Relaxed structures: P63/mmc Ti2GaN(0001) on P63/mmc BN(0001)

9 cells of Ti2GaN(0001) on 13 of BN(0001), with [2-1-10] along [7-5-20]; the film is strained by +0.5% and +0.5% in the plane and −0.2% along its normal. The learned potential PET-MAD placed the film on the substrate, for up to three pairs of terminations. DFT then relaxed up to 6 Å on each side of the interface, with the rest of the substrate held and the rest of the film rigid, and the same atoms of each slab alone.

The interface (78 B, 18 Ga, 96 N and 36 Ti atoms), relaxed in r2SCAN+rVV10:
228
Lattice="-2.5023 8.6682 0 -6.2557 -6.5011 0 0 0 43.2" pbc="T T F"
B -6.239 -5.056 6.721
N -6.239 -3.612 6.72
N -3.737 -3.611 6.72
B -4.988 -2.889 6.721
N -7.49 -1.444 6.72
N -4.988 -1.444 6.72
N -2.486 -1.444 6.72
B -6.239 -0.722 6.721
B -3.737 -0.722 6.721
B -1.234 -0.722 6.721
N -6.239 0.723 6.72
N -3.737 0.723 6.72
N -1.235 0.723 6.72
B -7.49 1.445 6.721
B -4.988 1.445 6.721
B -2.486 1.445 6.721
N -7.49 2.89 6.72
N -4.988 2.89 6.72
N -2.486 2.89 6.72
B -6.239 3.612 6.721
B -3.737 3.612 6.721
B -1.235 3.612 6.721
N -3.737 5.057 6.72
B -4.988 5.779 6.721
B -2.486 5.779 6.721
N -2.486 7.224 6.72
N -6.266 -5.066 10.043
B -6.265 -3.621 10.043
B -3.763 -3.621 10.043
N -5.014 -2.898 10.043
B -7.516 -1.454 10.043
B -5.014 -1.454 10.043
B -2.512 -1.454 10.043
N -6.266 -0.732 10.043
N -3.763 -0.732 10.043
N -1.261 -0.732 10.043
B -6.265 0.713 10.043
B -3.763 0.713 10.043
B -1.261 0.713 10.043
N -7.517 1.436 10.043
N -5.014 1.436 10.043
N -2.512 1.436 10.043
B -7.516 2.88 10.043
B -5.014 2.88 10.043
B -2.512 2.88 10.043
N -6.266 3.603 10.043
N -3.763 3.603 10.043
N -1.261 3.603 10.043
B -3.763 5.047 10.043
N -5.014 5.77 10.043
N -2.512 5.77 10.043
B -2.512 7.214 10.043
B -6.256 -5.056 13.412
N -6.256 -3.612 13.412
N -3.753 -3.612 13.412
B -5.005 -2.889 13.412
N -7.507 -1.445 13.412
N -5.005 -1.445 13.412
N -2.502 -1.445 13.412
B -6.256 -0.722 13.412
B -3.753 -0.722 13.412
B -1.251 -0.722 13.412
N -6.256 0.722 13.412
N -3.753 0.722 13.412
N -1.251 0.722 13.412
B -7.507 1.445 13.412
B -5.005 1.445 13.412
B -2.502 1.445 13.412
N -7.507 2.889 13.412
N -5.005 2.889 13.412
N -2.502 2.889 13.412
B -6.256 3.612 13.412
B -3.753 3.612 13.412
B -1.251 3.612 13.412
N -3.753 5.056 13.412
B -5.005 5.779 13.412
B -2.502 5.779 13.412
N -2.502 7.223 13.412
N -6.256 -5.056 16.648
B -6.256 -3.612 16.648
B -3.753 -3.612 16.648
N -5.005 -2.889 16.648
B -7.507 -1.445 16.648
B -5.005 -1.445 16.648
B -2.502 -1.445 16.648
N -6.256 -0.722 16.648
N -3.753 -0.722 16.648
N -1.251 -0.722 16.648
B -6.256 0.722 16.648
B -3.753 0.722 16.648
B -1.251 0.722 16.648
N -7.507 1.445 16.648
N -5.005 1.445 16.648
N -2.502 1.445 16.648
B -7.507 2.889 16.648
B -5.005 2.889 16.648
B -2.502 2.889 16.648
N -6.256 3.612 16.648
N -3.753 3.612 16.648
N -1.251 3.612 16.648
B -3.753 5.056 16.648
N -5.005 5.779 16.648
N -2.502 5.779 16.648
B -2.502 7.223 16.648
B -6.266 -5.059 19.938
N -6.266 -3.614 19.948
N -3.764 -3.614 19.936
B -5.015 -2.892 19.938
N -7.518 -1.448 19.933
N -5.015 -1.447 19.919
N -2.513 -1.446 19.935
B -6.268 -0.726 19.901
B -3.763 -0.725 19.906
B -1.262 -0.725 19.939
N -6.267 0.718 19.869
N -3.763 0.72 19.874
N -1.261 0.721 19.936
B -7.519 1.44 19.902
B -5.015 1.443 19.872
B -2.512 1.442 19.904
N -7.517 2.885 19.918
N -5.016 2.889 19.872
N -2.514 2.887 19.919
B -6.267 3.61 19.901
B -3.765 3.612 19.904
B -1.262 3.609 19.938
N -3.765 5.055 19.933
B -5.015 5.778 19.939
B -2.514 5.777 19.938
N -2.514 7.221 19.933
N -5.033 1.437 22.722
B -6.253 0.692 22.936
B -3.779 0.75 22.94
B -5.064 2.865 22.938
N -3.757 -0.653 23.129
N -7.48 1.376 23.129
N -3.86 3.587 23.123
B -4.992 -1.42 23.179
N -6.261 -0.747 23.157
N -2.529 1.463 23.165
B -7.525 2.829 23.181
B -2.577 2.9 23.174
N -6.306 3.594 23.17
N -6.242 -5.068 23.265
B -6.285 -3.62 23.333
N -5.048 -2.863 23.266
N -1.218 -0.715 23.318
N -1.301 3.568 23.252
N -2.547 5.711 23.316
N -5.074 5.816 23.317
B -3.789 -3.612 23.352
B -7.533 -1.465 23.377
B -1.269 0.722 23.366
B -2.518 -1.394 23.501
B -3.833 5.03 23.489
B -2.487 7.177 23.495
Ti -5.027 -4.81 25.382
Ti -5.89 -1.923 25.389
Ti -3.756 0.088 25.407
Ti -6.842 1.003 25.405
Ti -1.694 2.39 25.383
Ti -4.499 3.222 25.397
Ti -2.881 -2.692 25.506
Ti -0.929 -0.532 25.504
Ti -2.528 5.367 25.504
N -5.467 -0.234 26.516
N -3.371 1.899 26.511
N -6.27 2.646 26.515
N -4.607 -3.146 26.575
N -0.46 1.193 26.577
N -1.279 4.098 26.581
N -2.557 -0.979 26.709
N -4.178 4.791 26.704
N -2.111 7.003 26.71
Ti -6.282 -3.625 27.718
Ti -4.234 -1.467 27.746
Ti -7.077 -0.721 27.75
Ti -2.146 0.748 27.747
Ti -5.031 1.435 27.684
Ti -7.951 2.196 27.742
Ti -2.925 3.579 27.743
Ti -5.885 4.277 27.748
Ti -3.784 6.493 27.796
Ga -5.035 -4.824 29.895
Ga -2.949 -2.657 29.895
Ga -5.869 -1.935 29.895
Ga -0.864 -0.49 29.895
Ga -3.784 0.232 29.895
Ga -6.703 0.954 29.895
Ga -1.698 2.399 29.895
Ga -4.618 3.122 29.895
Ga -2.532 5.289 29.895
Ti -6.289 -3.618 32.026
Ti -4.204 -1.451 32.026
Ti -7.123 -0.729 32.026
Ti -2.119 0.716 32.026
Ti -5.038 1.438 32.026
Ti -7.957 2.161 32.026
Ti -2.953 3.605 32.026
Ti -5.872 4.328 32.026
Ti -3.787 6.495 32.026
N -4.62 -3.136 33.175
N -2.535 -0.969 33.175
N -5.454 -0.246 33.175
N -0.449 1.198 33.175
N -3.369 1.921 33.175
N -6.288 2.643 33.175
N -1.283 4.088 33.175
N -4.203 4.81 33.175
N -2.118 6.977 33.175
Ti -5.035 -4.822 34.324
Ti -2.95 -2.655 34.324
Ti -5.87 -1.932 34.324
Ti -0.865 -0.488 34.324
Ti -3.784 0.235 34.324
Ti -6.704 0.957 34.324
Ti -1.699 2.402 34.324
Ti -4.618 3.124 34.324
Ti -2.533 5.291 34.324
Ga -6.281 -3.617 36.475
Ga -4.196 -1.45 36.475
Ga -7.115 -0.727 36.475
Ga -2.111 0.717 36.475
Ga -5.03 1.44 36.475
Ga -7.949 2.162 36.475
Ga -2.945 3.607 36.475
Ga -5.864 4.329 36.475
Ga -3.779 6.496 36.475

The strained slab of P63/mmc Ti2GaN(0001) alone (18 Ga, 18 N and 36 Ti atoms), relaxed in r2SCAN+rVV10:
72
Lattice="-2.5023 8.6682 0 -6.2557 -6.5011 0 0 0 24" pbc="T T F"
Ti -5.037 -4.837 6.499
Ti -2.951 -2.67 6.499
Ti -5.871 -1.948 6.499
Ti -0.866 -0.503 6.499
Ti -3.786 0.219 6.499
Ti -6.705 0.942 6.499
Ti -1.7 2.386 6.499
Ti -4.62 3.109 6.499
Ti -2.534 5.276 6.499
N -4.618 -3.148 7.617
N -2.534 -0.98 7.617
N -5.453 -0.259 7.617
N -0.448 1.186 7.617
N -3.367 1.909 7.617
N -6.287 2.631 7.617
N -1.282 4.076 7.617
N -4.202 4.798 7.617
N -2.116 6.965 7.617
Ti -6.286 -3.626 8.761
Ti -4.201 -1.46 8.761
Ti -7.12 -0.737 8.761
Ti -2.115 0.708 8.761
Ti -5.035 1.43 8.761
Ti -7.954 2.152 8.761
Ti -2.949 3.597 8.761
Ti -5.869 4.319 8.761
Ti -3.784 6.487 8.761
Ga -5.034 -4.836 10.913
Ga -2.949 -2.669 10.913
Ga -5.869 -1.947 10.913
Ga -0.864 -0.502 10.913
Ga -3.783 0.22 10.913
Ga -6.703 0.943 10.913
Ga -1.698 2.387 10.913
Ga -4.617 3.11 10.913
Ga -2.532 5.277 10.913
Ti -6.289 -3.63 13.044
Ti -4.204 -1.463 13.044
Ti -7.123 -0.741 13.044
Ti -2.118 0.704 13.044
Ti -5.038 1.426 13.044
Ti -7.957 2.149 13.044
Ti -2.953 3.594 13.044
Ti -5.872 4.316 13.044
Ti -3.787 6.483 13.044
N -4.62 -3.148 14.193
N -2.534 -0.981 14.193
N -5.454 -0.258 14.193
N -0.449 1.187 14.193
N -3.368 1.909 14.193
N -6.288 2.631 14.193
N -1.283 4.076 14.193
N -4.203 4.798 14.193
N -2.117 6.965 14.193
Ti -5.035 -4.834 15.342
Ti -2.95 -2.667 15.342
Ti -5.869 -1.944 15.342
Ti -0.865 -0.5 15.342
Ti -3.784 0.223 15.342
Ti -6.703 0.945 15.342
Ti -1.699 2.39 15.342
Ti -4.618 3.112 15.342
Ti -2.533 5.279 15.342
Ga -6.281 -3.629 17.493
Ga -4.196 -1.462 17.493
Ga -7.115 -0.739 17.493
Ga -2.111 0.705 17.493
Ga -5.03 1.428 17.493
Ga -7.949 2.15 17.493
Ga -2.945 3.595 17.493
Ga -5.864 4.317 17.493
Ga -3.779 6.484 17.493

The interface (78 B, 18 Ga, 96 N and 36 Ti atoms), relaxed in r2SCAN+rVV10:
228
Lattice="-2.5023 8.6682 0 -6.2557 -6.5011 0 0 0 44.8" pbc="T T F"
B -6.239 -5.056 6.825
N -6.239 -3.612 6.824
N -3.737 -3.611 6.824
B -4.988 -2.889 6.825
N -7.49 -1.444 6.824
N -4.988 -1.444 6.824
N -2.486 -1.444 6.824
B -6.239 -0.722 6.825
B -3.737 -0.722 6.825
B -1.234 -0.722 6.825
N -6.239 0.723 6.824
N -3.737 0.723 6.824
N -1.235 0.723 6.824
B -7.49 1.445 6.825
B -4.988 1.445 6.825
B -2.486 1.445 6.825
N -7.49 2.89 6.824
N -4.988 2.89 6.824
N -2.486 2.89 6.824
B -6.239 3.612 6.825
B -3.737 3.612 6.825
B -1.235 3.612 6.825
N -3.737 5.057 6.824
B -4.988 5.779 6.825
B -2.486 5.779 6.825
N -2.486 7.224 6.824
N -6.266 -5.066 10.148
B -6.265 -3.621 10.148
B -3.763 -3.621 10.148
N -5.014 -2.898 10.148
B -7.516 -1.454 10.148
B -5.014 -1.454 10.148
B -2.512 -1.454 10.148
N -6.266 -0.732 10.148
N -3.763 -0.732 10.148
N -1.261 -0.732 10.148
B -6.265 0.713 10.148
B -3.763 0.713 10.148
B -1.261 0.713 10.148
N -7.517 1.436 10.148
N -5.014 1.436 10.148
N -2.512 1.436 10.148
B -7.516 2.88 10.148
B -5.014 2.88 10.148
B -2.512 2.88 10.148
N -6.266 3.603 10.148
N -3.763 3.603 10.148
N -1.261 3.603 10.148
B -3.763 5.047 10.148
N -5.014 5.77 10.148
N -2.512 5.77 10.148
B -2.512 7.214 10.148
B -6.256 -5.056 13.516
N -6.256 -3.612 13.516
N -3.753 -3.612 13.516
B -5.005 -2.889 13.516
N -7.507 -1.445 13.516
N -5.005 -1.445 13.516
N -2.502 -1.445 13.516
B -6.256 -0.722 13.516
B -3.753 -0.722 13.516
B -1.251 -0.722 13.516
N -6.256 0.722 13.516
N -3.753 0.722 13.516
N -1.251 0.722 13.516
B -7.507 1.445 13.516
B -5.005 1.445 13.516
B -2.502 1.445 13.516
N -7.507 2.889 13.516
N -5.005 2.889 13.516
N -2.502 2.889 13.516
B -6.256 3.612 13.516
B -3.753 3.612 13.516
B -1.251 3.612 13.516
N -3.753 5.056 13.516
B -5.005 5.779 13.516
B -2.502 5.779 13.516
N -2.502 7.223 13.516
N -6.256 -5.056 16.752
B -6.256 -3.612 16.752
B -3.753 -3.612 16.752
N -5.005 -2.889 16.752
B -7.507 -1.445 16.752
B -5.005 -1.445 16.752
B -2.502 -1.445 16.752
N -6.256 -0.722 16.752
N -3.753 -0.722 16.752
N -1.251 -0.722 16.752
B -6.256 0.722 16.752
B -3.753 0.722 16.752
B -1.251 0.722 16.752
N -7.507 1.445 16.752
N -5.005 1.445 16.752
N -2.502 1.445 16.752
B -7.507 2.889 16.752
B -5.005 2.889 16.752
B -2.502 2.889 16.752
N -6.256 3.612 16.752
N -3.753 3.612 16.752
N -1.251 3.612 16.752
B -3.753 5.056 16.752
N -5.005 5.779 16.752
N -2.502 5.779 16.752
B -2.502 7.223 16.752
B -6.26 -5.059 20.072
N -6.26 -3.614 20.073
N -3.758 -3.614 20.072
B -5.009 -2.892 20.072
N -7.511 -1.447 20.071
N -5.009 -1.447 20.071
N -2.507 -1.447 20.07
B -6.26 -0.725 20.071
B -3.758 -0.725 20.07
B -1.256 -0.725 20.07
N -6.26 0.72 20.07
N -3.758 0.72 20.069
N -1.256 0.72 20.071
B -7.511 1.442 20.071
B -5.009 1.442 20.07
B -2.507 1.442 20.07
N -7.511 2.887 20.072
N -5.009 2.887 20.071
N -2.507 2.887 20.07
B -6.26 3.609 20.072
B -3.758 3.609 20.071
B -1.256 3.609 20.071
N -3.758 5.054 20.071
B -5.009 5.776 20.071
B -2.507 5.776 20.071
N -2.507 7.221 20.071
N -6.273 -5.068 23.384
B -6.272 -3.623 23.386
B -3.769 -3.624 23.384
N -5.02 -2.901 23.384
B -7.523 -1.456 23.378
B -5.02 -1.455 23.373
B -2.518 -1.456 23.368
N -6.271 -0.734 23.37
N -3.769 -0.734 23.359
N -1.268 -0.734 23.366
B -6.272 0.711 23.37
B -3.77 0.711 23.358
B -1.269 0.711 23.371
N -7.523 1.433 23.375
N -5.021 1.433 23.359
N -2.519 1.433 23.359
B -7.524 2.877 23.383
B -5.02 2.877 23.372
B -2.519 2.878 23.371
N -6.272 3.599 23.383
N -3.77 3.6 23.369
N -1.267 3.601 23.379
B -3.769 5.044 23.375
N -5.021 5.767 23.375
N -2.518 5.767 23.372
B -2.519 7.212 23.373
Ga -6.694 -4.852 27
Ga -4.654 -2.656 26.997
Ga -7.558 -1.956 26.994
Ga -2.532 -0.5 26.995
Ga -5.46 0.232 26.992
Ga -8.343 0.949 26.995
Ga -3.362 2.395 26.993
Ga -6.271 3.146 26.996
Ga -4.207 5.308 26.996
Ti -6.293 -3.153 29.142
Ti -4.205 -0.984 29.138
Ti -7.124 -0.265 29.141
Ti -2.119 1.183 29.14
Ti -5.038 1.907 29.138
Ti -7.955 2.628 29.141
Ti -2.955 4.073 29.141
Ti -5.873 4.799 29.14
Ti -3.785 6.964 29.141
N -5.039 -4.358 30.313
N -2.953 -2.19 30.313
N -5.873 -1.47 30.313
N -0.868 -0.023 30.313
N -3.789 0.699 30.312
N -6.707 1.42 30.313
N -1.704 2.866 30.314
N -4.624 3.589 30.313
N -2.537 5.755 30.314
Ti -6.708 -4.843 31.458
Ti -4.623 -2.675 31.457
Ti -7.542 -1.954 31.457
Ti -2.538 -0.508 31.457
Ti -5.456 0.214 31.455
Ti -8.376 0.937 31.457
Ti -3.372 2.38 31.456
Ti -6.291 3.104 31.456
Ti -4.206 5.271 31.457
Ga -6.29 -3.151 33.594
Ga -4.204 -0.984 33.594
Ga -7.124 -0.262 33.594
Ga -2.119 1.183 33.594
Ga -5.038 1.906 33.594
Ga -7.958 2.628 33.594
Ga -2.953 4.072 33.594
Ga -5.873 4.795 33.594
Ga -3.787 6.962 33.594
Ti -6.706 -4.838 35.726
Ti -4.621 -2.671 35.726
Ti -7.54 -1.948 35.726
Ti -2.536 -0.504 35.726
Ti -5.455 0.219 35.726
Ti -8.374 0.941 35.726
Ti -3.37 2.386 35.726
Ti -6.289 3.108 35.726
Ti -4.204 5.275 35.726
N -5.039 -4.356 36.863
N -2.954 -2.189 36.863
N -5.873 -1.467 36.863
N -0.869 -0.022 36.863
N -3.788 0.7 36.863
N -6.707 1.423 36.863
N -1.703 2.867 36.863
N -4.622 3.59 36.863
N -2.537 5.757 36.863
Ti -6.287 -3.155 37.997
Ti -4.201 -0.988 37.997
Ti -7.121 -0.265 37.997
Ti -2.116 1.179 37.997
Ti -5.035 1.902 37.997
Ti -7.955 2.624 37.997
Ti -2.95 4.069 37.997
Ti -5.87 4.791 37.997
Ti -3.784 6.958 37.997

The strained slab of P63/mmc Ti2GaN(0001) alone (18 Ga, 18 N and 36 Ti atoms), relaxed in r2SCAN+rVV10:
72
Lattice="-2.5023 8.6682 0 -6.2557 -6.5011 0 0 0 24" pbc="T T F"
Ga -6.695 -4.84 6.493
Ga -4.628 -2.65 6.493
Ga -7.543 -1.952 6.492
Ga -2.528 -0.495 6.494
Ga -5.454 0.229 6.493
Ga -8.362 0.941 6.493
Ga -3.363 2.388 6.493
Ga -6.277 3.126 6.492
Ga -4.202 5.289 6.493
Ti -6.288 -3.153 8.635
Ti -4.201 -0.984 8.636
Ti -7.121 -0.264 8.635
Ti -2.116 1.182 8.636
Ti -5.036 1.905 8.635
Ti -7.954 2.626 8.634
Ti -2.951 4.071 8.635
Ti -5.871 4.796 8.634
Ti -3.784 6.961 8.635
N -5.036 -4.359 9.81
N -2.951 -2.191 9.811
N -5.87 -1.47 9.81
N -0.866 -0.025 9.81
N -3.785 0.698 9.811
N -6.704 1.42 9.81
N -1.7 2.865 9.81
N -4.62 3.587 9.81
N -2.534 5.754 9.81
Ti -6.705 -4.843 10.953
Ti -4.62 -2.675 10.953
Ti -7.54 -1.953 10.954
Ti -2.535 -0.508 10.954
Ti -5.454 0.214 10.953
Ti -8.373 0.937 10.953
Ti -3.369 2.381 10.954
Ti -6.288 3.104 10.953
Ti -4.203 5.27 10.953
Ga -6.287 -3.153 13.089
Ga -4.202 -0.986 13.089
Ga -7.121 -0.264 13.089
Ga -2.116 1.181 13.089
Ga -5.036 1.903 13.089
Ga -7.955 2.625 13.089
Ga -2.95 4.07 13.089
Ga -5.87 4.792 13.089
Ga -3.784 6.959 13.089
Ti -6.703 -4.84 15.221
Ti -4.618 -2.673 15.221
Ti -7.538 -1.951 15.221
Ti -2.533 -0.506 15.221
Ti -5.452 0.216 15.221
Ti -8.372 0.939 15.221
Ti -3.367 2.383 15.221
Ti -6.286 3.106 15.221
Ti -4.201 5.273 15.221
N -5.036 -4.359 16.358
N -2.951 -2.191 16.358
N -5.87 -1.469 16.358
N -0.866 -0.024 16.358
N -3.785 0.698 16.358
N -6.705 1.42 16.358
N -1.7 2.865 16.358
N -4.619 3.587 16.358
N -2.534 5.754 16.358
Ti -6.284 -3.157 17.492
Ti -4.198 -0.99 17.492
Ti -7.118 -0.268 17.492
Ti -2.113 1.177 17.492
Ti -5.033 1.899 17.492
Ti -7.952 2.621 17.492
Ti -2.947 4.066 17.492
Ti -5.867 4.789 17.492
Ti -3.781 6.956 17.492
